Relaxed crystal structures

LiAlF4 (P21/c), relaxed in r2SCAN:
{"group": "P2_1/c", "cell": {"a": 5.352, "b": 4.484, "c": 5.255, "beta": 113.13}, "sites": [["Al", "2a", 0, 0, 0], ["Li", "2d", 0.5, 0, 0.5], ["F", "4e", 0.1276, 0.276, 0.8199], ["F", "4e", 0.3174, 0.8231, 0.1263]]}

LiAlF4 (C2/c), relaxed in r2SCAN:
{"group": "C2/c", "cell": {"a": 11.32, "b": 4.823, "c": 5.152, "beta": 89.84}, "sites": [["Al", "4c", 0.25, 0.25, 0], ["Li", "4e", 0, -0.0258, 0.25], ["F", "8f", 0.0991, 0.1453, 0.0122], ["F", "8f", 0.2839, 0.0362, 0.2815]]}

YbAlF5 (C2/c), relaxed in r2SCAN:
{"group": "C2/c", "cell": {"a": 8.828, "b": 6.418, "c": 7.36, "beta": 114.72}, "sites": [["Yb", "4e", 0, 0.5494, 0.25], ["Al", "4a", 0, 0, 0], ["F", "4e", 0, 0.9405, 0.25], ["F", "8f", 0.0114, 0.721, 0.9701], ["F", "8f", 0.7813, 0.9838, 0.8881]]}

AlF3 (Imma), relaxed in r2SCAN:
{"group": "Imma", "cell": {"a": 10.473, "b": 7.061, "c": 5.172}, "sites": [["Al", "8f", 0.1346, 0, 0], ["F", "8h", 0, 0.9672, 0.2195], ["F", "8i", 0.138, 0.25, 0.0703], ["F", "8g", 0.25, 0.9623, 0.25]]}

LiAlF4 (I-4m2), relaxed in r2SCAN:
{"group": "I-4m2", "cell": {"a": 3.623, "c": 10.03}, "sites": [["Al", "2a", 0, 0, 0], ["Li", "2c", 0, 0.5, 0.25], ["F", "4e", 0, 0, 0.1765], ["F", "4f", 0, 0.5, 0.0075]]}

LiAlF4 (C2221), relaxed in r2SCAN:
{"group": "C222_1", "cell": {"a": 10.325, "b": 5.022, "c": 5.022}, "sites": [["Al", "4a", 0.2497, 0, 0], ["Li", "4b", 0, 0.2531, 0.25], ["F", "4a", 0.0777, 0, 0], ["F", "4a", 0.4218, 0, 0], ["F", "8c", 0.2446, 0.2996, 0.2004]]}

LiAlF4 (C2221), relaxed in r2SCAN:
{"group": "C222_1", "cell": {"a": 10.105, "b": 5.12, "c": 5.075}, "sites": [["Al", "4b", 0, 0.2526, 0.25], ["Li", "4a", 0.2368, 0, 0], ["F", "4a", 0.0269, 0, 0], ["F", "4a", 0.5152, 0, 0], ["F", "8c", 0.1734, 0.2456, 0.2947]]}

LiAlF4 (Cmc21), relaxed in r2SCAN:
{"group": "Cmc2_1", "cell": {"a": 3.627, "b": 14.31, "c": 5.13}, "sites": [["Al", "4a", 0, 0.0848, 0.294], ["Li", "4a", 0, 0.2523, 0.7888], ["F", "4a", 0, 0.5877, 0.2826], ["F", "4a", 0, 0.0194, -0.0078], ["F", "4a", 0, 0.1952, 0.1171], ["F", "4a", 0, 0.1544, 0.5747]]}

Li2AlF5 (Immm), relaxed in PBEsol:
{"group": "Immm", "cell": {"a": 3.611, "b": 6.225, "c": 7.909}, "sites": [["Li", "4i", 0, 0, 0.3299], ["Al", "2b", 0, 0.5, 0.5], ["F", "2a", 0, 0, 0], ["F", "4h", 0, 0.2113, 0.5], ["F", "4j", 0.5, 0, 0.2289]]}

Li2AlF5 (Immm), relaxed in r2SCAN:
{"group": "Immm", "cell": {"a": 3.593, "b": 6.203, "c": 7.85}, "sites": [["Li", "4i", 0, 0, 0.3302], ["Al", "2b", 0, 0.5, 0.5], ["F", "2a", 0, 0, 0], ["F", "4h", 0, 0.2117, 0.5], ["F", "4j", 0.5, 0, 0.23]]}

Li2AlF5 (C2/m), relaxed in r2SCAN:
{"group": "C2/m", "cell": {"a": 9.729, "b": 3.625, "c": 6.004, "beta": 127.61}, "sites": [["Li", "4i", 0.1705, 0, 0.6102], ["Al", "2a", 0, 0, 0], ["F", "2b", 0, 0.5, 0], ["F", "4i", 0.0495, 0, 0.7595], ["F", "4i", 0.227, 0, 0.301]]}

Li3AlF6 (C2/m), relaxed in r2SCAN:
{"group": "C2/m", "cell": {"a": 12.837, "b": 3.698, "c": 5.87, "beta": 134.72}, "sites": [["Al", "2a", 0, 0, 0], ["F", "2b", 0, 0.5, 0], ["F", "4i", 0.1395, 0, 0.436], ["F", "4i", 0.1375, 0, -0.0013], ["Li", "4i", 0.674, 0, 0.6033], ["Li", "2c", 0, 0, 0.5], ["F", "2d", 0, 0.5, 0.5]]}
